Relaxed structures from a DFT study of the reaction F* + H* → HF(g) (recombinative desorption) at neighbouring atoms of two dimers in one row (Ge-F and Ge-H) on otherwise clean Si(001)-2×1

They can include metastable forms and reference structures, such as a clean host or a free molecule. Learned potentials proposed many of the starting structures, and made any amorphous part.

A slab (FGe2H33Si110), relaxed in r2SCAN+rVV10 with the first 64 atoms held:
146
Lattice="15.3748 0 0 0 15.3748 0 0 0 22.5" pbc="T T F"
H 1.922 0.789 6
H 5.766 0.789 6
H 9.609 0.789 6
H 13.453 0.789 6
H 1.922 3.055 6
H 5.766 3.055 6
H 9.609 3.055 6
H 13.453 3.055 6
H 1.922 4.633 6
H 5.766 4.633 6
H 9.609 4.633 6
H 13.453 4.633 6
H 1.922 6.899 6
H 5.766 6.899 6
H 9.609 6.899 6
H 13.453 6.899 6
H 1.922 8.476 6
H 5.766 8.476 6
H 9.609 8.476 6
H 13.453 8.476 6
H 1.922 10.742 6
H 5.766 10.742 6
H 9.609 10.742 6
H 13.453 10.742 6
H 1.922 12.32 6
H 5.766 12.32 6
H 9.609 12.32 6
H 13.453 12.32 6
H 1.922 14.586 6
H 5.766 14.586 6
H 9.609 14.586 6
H 13.453 14.586 6
Si 1.922 1.922 6.968
Si 5.766 1.922 6.968
Si 9.609 1.922 6.968
Si 13.453 1.922 6.968
Si 1.922 5.766 6.968
Si 5.766 5.766 6.968
Si 9.609 5.766 6.968
Si 13.453 5.766 6.968
Si 1.922 9.609 6.968
Si 5.766 9.609 6.968
Si 9.609 9.609 6.968
Si 13.453 9.609 6.968
Si 1.922 13.453 6.968
Si 5.766 13.453 6.968
Si 9.609 13.453 6.968
Si 13.453 13.453 6.968
Si 0 1.922 8.327
Si 3.844 1.922 8.327
Si 7.687 1.922 8.327
Si 11.531 1.922 8.327
Si 0 5.766 8.327
Si 3.844 5.766 8.327
Si 7.687 5.766 8.327
Si 11.531 5.766 8.327
Si 0 9.609 8.327
Si 3.844 9.609 8.327
Si 7.687 9.609 8.327
Si 11.531 9.609 8.327
Si 0 13.453 8.327
Si 3.844 13.453 8.327
Si 7.687 13.453 8.327
Si 11.531 13.453 8.327
Si 3.899 0.003 9.674
Si 11.59 -0.001 9.683
Si 15.359 0.002 9.679
Si 3.861 3.843 9.686
Si 7.627 3.845 9.688
Si 11.543 3.841 9.688
Si 15.31 3.843 9.681
Si 3.908 7.685 9.678
Si 7.679 7.693 9.698
Si 11.588 7.69 9.691
Si 15.362 7.685 9.683
Si 3.86 11.532 9.681
Si 7.63 11.529 9.684
Si 11.553 11.53 9.682
Si 15.315 11.531 9.677
Si 7.667 15.373 9.684
Si 1.949 0.003 10.937
Si 9.635 -0.001 10.947
Si 1.889 3.845 10.939
Si 1.956 7.683 10.939
Si 1.893 11.529 10.937
Si 9.59 11.51 10.943
Si 9.58 3.852 10.955
Si 9.646 7.693 10.98
Si 5.78 0.016 11.125
Si 13.484 0.009 11.131
Si 13.424 3.843 11.138
Si 5.736 3.851 11.144
Si 5.787 7.676 11.138
Si 13.487 7.676 11.134
Si 5.737 11.527 11.133
Si 13.432 11.527 11.133
Si 1.918 1.923 12.265
Si 9.605 1.917 12.278
Si 1.921 5.764 12.272
Si 9.592 5.762 12.296
Si 1.922 9.608 12.263
Si 9.6 9.63 12.318
Si 9.611 13.432 12.251
Si 1.918 13.454 12.259
Si 5.758 1.926 12.549
Si 13.451 1.923 12.549
Si 13.446 5.758 12.55
Si 5.739 9.602 12.534
Si 13.471 9.601 12.53
Si 5.725 13.468 12.514
Si 13.473 13.459 12.524
Si 5.774 5.764 12.566
Si 7.755 13.468 13.733
Si 3.73 1.82 13.801
Si 11.423 1.826 13.803
Si 0.104 2.031 13.803
Si 7.777 2.057 13.816
Si 0.1 5.655 13.8
Si 7.805 5.677 13.806
Si 3.739 5.876 13.806
Si 11.427 5.876 13.813
Si 11.48 9.444 13.821
Si 3.729 9.496 13.805
Si 7.755 9.585 13.774
Si 0.111 9.71 13.794
Si 0.11 13.347 13.797
Si 3.723 13.568 13.802
Si 11.449 13.567 13.766
Si 0.991 0.003 14.535
Si 8.697 0.061 14.531
Si 2.848 3.85 14.539
Si 10.525 3.856 14.532
Si 0.99 7.68 14.535
Si 2.849 11.53 14.531
Si 10.759 11.502 14.549
Ge 8.5 7.653 14.995
Ge 8.374 11.538 14.996
Si 10.919 15.369 15.248
Si 3.214 0.006 15.265
Si 0.624 3.844 15.262
Si 8.306 3.861 15.252
Si 3.21 7.685 15.266
Si 10.971 7.664 15.317
Si 0.624 11.529 15.253
H 8.018 11.588 16.482
F 7.731 7.707 16.581

A slab (Ge2H32Si110), relaxed in r2SCAN+rVV10 with the first 64 atoms held:
144
Lattice="15.3748 0 0 0 15.3748 0 0 0 22.5" pbc="T T F"
H 1.922 0.789 6
H 5.766 0.789 6
H 9.609 0.789 6
H 13.453 0.789 6
H 1.922 3.055 6
H 5.766 3.055 6
H 9.609 3.055 6
H 13.453 3.055 6
H 1.922 4.633 6
H 5.766 4.633 6
H 9.609 4.633 6
H 13.453 4.633 6
H 1.922 6.899 6
H 5.766 6.899 6
H 9.609 6.899 6
H 13.453 6.899 6
H 1.922 8.476 6
H 5.766 8.476 6
H 9.609 8.476 6
H 13.453 8.476 6
H 1.922 10.742 6
H 5.766 10.742 6
H 9.609 10.742 6
H 13.453 10.742 6
H 1.922 12.32 6
H 5.766 12.32 6
H 9.609 12.32 6
H 13.453 12.32 6
H 1.922 14.586 6
H 5.766 14.586 6
H 9.609 14.586 6
H 13.453 14.586 6
Si 1.922 1.922 6.968
Si 5.766 1.922 6.968
Si 9.609 1.922 6.968
Si 13.453 1.922 6.968
Si 1.922 5.766 6.968
Si 5.766 5.766 6.968
Si 9.609 5.766 6.968
Si 13.453 5.766 6.968
Si 1.922 9.609 6.968
Si 5.766 9.609 6.968
Si 9.609 9.609 6.968
Si 13.453 9.609 6.968
Si 1.922 13.453 6.968
Si 5.766 13.453 6.968
Si 9.609 13.453 6.968
Si 13.453 13.453 6.968
Si 0 1.922 8.327
Si 3.844 1.922 8.327
Si 7.687 1.922 8.327
Si 11.531 1.922 8.327
Si 0 5.766 8.327
Si 3.844 5.766 8.327
Si 7.687 5.766 8.327
Si 11.531 5.766 8.327
Si 0 9.609 8.327
Si 3.844 9.609 8.327
Si 7.687 9.609 8.327
Si 11.531 9.609 8.327
Si 0 13.453 8.327
Si 3.844 13.453 8.327
Si 7.687 13.453 8.327
Si 11.531 13.453 8.327
Si 3.857 0.001 9.683
Si 7.622 -0.001 9.682
Si 11.547 0 9.685
Si 15.309 0 9.681
Si 3.907 3.843 9.679
Si 7.674 3.845 9.688
Si 11.594 3.845 9.684
Si 15.36 3.843 9.684
Si 3.86 7.687 9.684
Si 7.623 7.688 9.682
Si 11.548 7.687 9.684
Si 15.312 7.687 9.679
Si 3.91 11.532 9.681
Si 7.674 11.53 9.689
Si 11.592 11.53 9.686
Si 15.36 11.532 9.684
Si 1.888 0.002 10.94
Si 1.954 3.845 10.939
Si 1.89 7.688 10.939
Si 9.579 7.687 10.94
Si 1.955 11.534 10.939
Si 9.577 15.372 10.941
Si 9.642 3.853 10.95
Si 9.641 11.522 10.956
Si 5.733 0.002 11.138
Si 13.425 0 11.14
Si 5.791 3.843 11.137
Si 13.483 3.841 11.138
Si 5.735 7.685 11.14
Si 13.428 7.686 11.136
Si 5.795 11.532 11.142
Si 13.483 11.533 11.14
Si 1.92 1.924 12.266
Si 9.607 1.922 12.266
Si 1.922 5.767 12.266
Si 9.604 5.778 12.281
Si 1.923 9.611 12.264
Si 9.607 9.594 12.285
Si 1.921 13.455 12.268
Si 9.61 13.452 12.276
Si 5.762 1.923 12.547
Si 13.453 1.921 12.549
Si 5.763 5.761 12.545
Si 13.459 5.764 12.541
Si 5.763 9.608 12.546
Si 13.459 9.607 12.541
Si 5.761 13.458 12.548
Si 13.453 13.455 12.548
Si 0.106 1.813 13.803
Si 7.79 1.819 13.798
Si 3.735 2.029 13.801
Si 11.424 2.027 13.799
Si 3.738 5.656 13.802
Si 11.438 5.67 13.8
Si 0.107 5.871 13.8
Si 7.781 5.865 13.808
Si 0.108 9.501 13.798
Si 7.781 9.47 13.801
Si 3.737 9.715 13.799
Si 11.444 9.711 13.806
Si 3.737 13.345 13.804
Si 11.432 13.341 13.81
Si 0.105 13.56 13.803
Si 7.787 13.597 13.795
Si 2.851 -0.001 14.535
Si 0.989 3.842 14.537
Si 8.675 3.846 14.517
Si 2.852 7.685 14.534
Si 0.992 11.53 14.534
Si 10.539 15.372 14.533
Si 10.568 7.69 14.559
Ge 8.652 11.531 14.602
Si 10.898 3.849 15.249
Si 0.628 -0.001 15.262
Si 8.315 0.015 15.259
Si 3.214 3.843 15.262
Si 0.627 7.686 15.259
Si 3.216 11.529 15.261
Si 10.961 11.525 15.288
Ge 8.273 7.673 15.406

A slab (FGe2H35Si110), relaxed in r2SCAN+rVV10 with the first 64 atoms held:
148
Lattice="15.3748 0 0 0 15.3748 0 0 0 22.5" pbc="T T F"
H 1.922 0.789 6
H 5.766 0.789 6
H 9.609 0.789 6
H 13.453 0.789 6
H 1.922 3.055 6
H 5.766 3.055 6
H 9.609 3.055 6
H 13.453 3.055 6
H 1.922 4.633 6
H 5.766 4.633 6
H 9.609 4.633 6
H 13.453 4.633 6
H 1.922 6.899 6
H 5.766 6.899 6
H 9.609 6.899 6
H 13.453 6.899 6
H 1.922 8.476 6
H 5.766 8.476 6
H 9.609 8.476 6
H 13.453 8.476 6
H 1.922 10.742 6
H 5.766 10.742 6
H 9.609 10.742 6
H 13.453 10.742 6
H 1.922 12.32 6
H 5.766 12.32 6
H 9.609 12.32 6
H 13.453 12.32 6
H 1.922 14.586 6
H 5.766 14.586 6
H 9.609 14.586 6
H 13.453 14.586 6
Si 1.922 1.922 6.968
Si 5.766 1.922 6.968
Si 9.609 1.922 6.968
Si 13.453 1.922 6.968
Si 1.922 5.766 6.968
Si 5.766 5.766 6.968
Si 9.609 5.766 6.968
Si 13.453 5.766 6.968
Si 1.922 9.609 6.968
Si 5.766 9.609 6.968
Si 9.609 9.609 6.968
Si 13.453 9.609 6.968
Si 1.922 13.453 6.968
Si 5.766 13.453 6.968
Si 9.609 13.453 6.968
Si 13.453 13.453 6.968
Si 0 1.922 8.327
Si 3.844 1.922 8.327
Si 7.687 1.922 8.327
Si 11.531 1.922 8.327
Si 0 5.766 8.327
Si 3.844 5.766 8.327
Si 7.687 5.766 8.327
Si 11.531 5.766 8.327
Si 0 9.609 8.327
Si 3.844 9.609 8.327
Si 7.687 9.609 8.327
Si 11.531 9.609 8.327
Si 0 13.453 8.327
Si 3.844 13.453 8.327
Si 7.687 13.453 8.327
Si 11.531 13.453 8.327
Si 3.904 0.003 9.678
Si 7.675 0.002 9.688
Si 11.59 0 9.687
Si 15.355 0.001 9.687
Si 3.862 3.842 9.684
Si 7.631 3.845 9.688
Si 11.546 3.842 9.686
Si 15.316 3.841 9.677
Si 3.903 7.686 9.68
Si 7.663 7.688 9.683
Si 11.581 7.688 9.688
Si 15.355 7.687 9.685
Si 3.86 11.533 9.682
Si 7.636 11.529 9.686
Si 11.555 11.531 9.682
Si 15.316 11.533 9.678
Si 1.952 0.001 10.938
Si 1.893 3.843 10.938
Si 1.95 7.686 10.941
Si 1.893 11.531 10.94
Si 9.595 11.52 10.947
Si 9.585 3.848 10.958
Si 9.622 7.697 10.952
Si 9.638 15.37 10.957
Si 5.79 0.01 11.132
Si 5.738 3.843 11.142
Si 13.431 3.832 11.13
Si 5.786 7.68 11.138
Si 13.475 7.688 11.137
Si 5.74 11.534 11.132
Si 13.435 11.538 11.134
Si 13.478 15.372 11.146
Si 1.924 1.923 12.265
Si 9.613 1.922 12.29
Si 1.921 5.764 12.267
Si 9.578 5.777 12.272
Si 1.923 9.609 12.267
Si 9.612 9.609 12.281
Si 9.641 13.44 12.265
Si 1.922 13.455 12.266
Si 13.471 5.752 12.527
Si 5.746 9.611 12.531
Si 13.462 9.615 12.535
Si 5.749 13.463 12.529
Si 5.766 1.923 12.554
Si 13.455 1.921 12.554
Si 5.763 5.758 12.554
Si 13.446 13.454 12.556
Si 7.789 13.446 13.747
Si 3.736 1.817 13.804
Si 11.436 1.805 13.828
Si 0.111 2.029 13.803
Si 7.788 2.04 13.825
Si 0.108 5.649 13.803
Si 7.794 5.648 13.796
Si 11.438 5.789 13.757
Si 3.734 5.875 13.803
Si 3.734 9.5 13.804
Si 7.778 9.641 13.753
Si 11.434 9.611 13.775
Si 0.107 9.717 13.798
Si 0.105 13.346 13.798
Si 11.411 13.508 13.803
Si 3.735 13.566 13.803
Si 8.724 0.044 14.538
Si 2.848 3.846 14.537
Si 0.987 7.685 14.53
Si 2.858 11.533 14.536
Si 0.995 15.373 14.533
Si 10.5 3.805 14.552
Ge 8.392 7.662 14.947
Si 10.847 7.691 15.009
Ge 8.438 11.543 15.048
Si 10.88 11.547 14.998
Si 3.218 0.003 15.266
Si 0.625 3.839 15.272
Si 8.288 3.85 15.271
Si 3.207 7.686 15.263
Si 0.633 11.532 15.254
Si 10.935 15.346 15.25
H 11.373 7.664 16.402
H 11.409 11.53 16.392
H 7.849 11.568 16.461
F 7.759 7.716 16.588

A slab (FGe2H33Si110), relaxed in r2SCAN+rVV10 with the first 64 atoms held:
146
Lattice="15.3748 0 0 0 15.3748 0 0 0 22.5" pbc="T T F"
H 1.922 0.789 6
H 5.766 0.789 6
H 9.609 0.789 6
H 13.453 0.789 6
H 1.922 3.055 6
H 5.766 3.055 6
H 9.609 3.055 6
H 13.453 3.055 6
H 1.922 4.633 6
H 5.766 4.633 6
H 9.609 4.633 6
H 13.453 4.633 6
H 1.922 6.899 6
H 5.766 6.899 6
H 9.609 6.899 6
H 13.453 6.899 6
H 1.922 8.476 6
H 5.766 8.476 6
H 9.609 8.476 6
H 13.453 8.476 6
H 1.922 10.742 6
H 5.766 10.742 6
H 9.609 10.742 6
H 13.453 10.742 6
H 1.922 12.32 6
H 5.766 12.32 6
H 9.609 12.32 6
H 13.453 12.32 6
H 1.922 14.586 6
H 5.766 14.586 6
H 9.609 14.586 6
H 13.453 14.586 6
Si 1.922 1.922 6.968
Si 5.766 1.922 6.968
Si 9.609 1.922 6.968
Si 13.453 1.922 6.968
Si 1.922 5.766 6.968
Si 5.766 5.766 6.968
Si 9.609 5.766 6.968
Si 13.453 5.766 6.968
Si 1.922 9.609 6.968
Si 5.766 9.609 6.968
Si 9.609 9.609 6.968
Si 13.453 9.609 6.968
Si 1.922 13.453 6.968
Si 5.766 13.453 6.968
Si 9.609 13.453 6.968
Si 13.453 13.453 6.968
Si 0 1.922 8.327
Si 3.844 1.922 8.327
Si 7.687 1.922 8.327
Si 11.531 1.922 8.327
Si 0 5.766 8.327
Si 3.844 5.766 8.327
Si 7.687 5.766 8.327
Si 11.531 5.766 8.327
Si 0 9.609 8.327
Si 3.844 9.609 8.327
Si 7.687 9.609 8.327
Si 11.531 9.609 8.327
Si 0 13.453 8.327
Si 3.844 13.453 8.327
Si 7.687 13.453 8.327
Si 11.531 13.453 8.327
Si 3.901 0.003 9.677
Si 7.671 0.001 9.685
Si 11.587 -0.001 9.687
Si 15.355 0.001 9.685
Si 3.861 3.842 9.683
Si 7.628 3.846 9.686
Si 11.545 3.843 9.686
Si 15.317 3.841 9.676
Si 3.903 7.685 9.679
Si 7.667 7.688 9.686
Si 11.579 7.689 9.69
Si 15.357 7.687 9.683
Si 3.862 11.533 9.682
Si 7.641 11.527 9.69
Si 11.555 11.53 9.684
Si 15.318 11.533 9.677
Si 1.951 0.001 10.939
Si 1.892 3.842 10.939
Si 1.951 7.686 10.94
Si 1.895 11.533 10.939
Si 9.582 3.847 10.955
Si 9.624 7.693 10.962
Si 9.601 11.514 10.96
Si 9.634 15.368 10.955
Si 5.786 0.012 11.129
Si 13.478 0.001 11.142
Si 5.735 3.843 11.14
Si 13.432 3.833 11.127
Si 5.785 7.68 11.137
Si 13.477 7.688 11.135
Si 5.741 11.535 11.132
Si 13.437 11.54 11.132
Si 1.922 1.922 12.267
Si 9.606 1.919 12.282
Si 1.923 5.764 12.266
Si 9.574 5.771 12.28
Si 1.923 9.61 12.264
Si 9.606 9.602 12.304
Si 9.637 13.439 12.269
Si 1.92 13.454 12.266
Si 13.477 5.753 12.524
Si 5.742 9.611 12.53
Si 13.476 9.616 12.529
Si 5.746 13.467 12.527
Si 5.763 1.923 12.553
Si 13.455 1.924 12.55
Si 5.761 5.757 12.552
Si 13.453 13.457 12.551
Si 7.783 13.453 13.746
Si 3.735 1.817 13.805
Si 11.43 1.819 13.812
Si 0.108 2.03 13.804
Si 7.785 2.044 13.82
Si 7.786 5.643 13.798
Si 0.112 5.652 13.802
Si 11.45 5.792 13.759
Si 3.735 5.872 13.804
Si 3.732 9.501 13.801
Si 7.762 9.641 13.764
Si 11.462 9.614 13.783
Si 0.113 9.721 13.799
Si 0.106 13.347 13.8
Si 11.424 13.527 13.796
Si 3.733 13.568 13.802
Si 0.99 0 14.538
Si 8.721 0.05 14.535
Si 2.849 3.845 14.541
Si 10.494 3.818 14.543
Si 0.989 7.687 14.53
Si 2.854 11.534 14.533
Ge 8.377 7.658 14.946
Si 10.863 11.559 14.936
Si 10.83 7.691 14.965
Ge 8.429 11.549 15.044
Si 10.935 15.364 15.238
Si 3.214 0.004 15.266
Si 0.624 3.841 15.269
Si 8.28 3.849 15.274
Si 3.209 7.687 15.26
Si 0.631 11.534 15.26
H 7.861 11.579 16.465
F 7.77 7.701 16.595
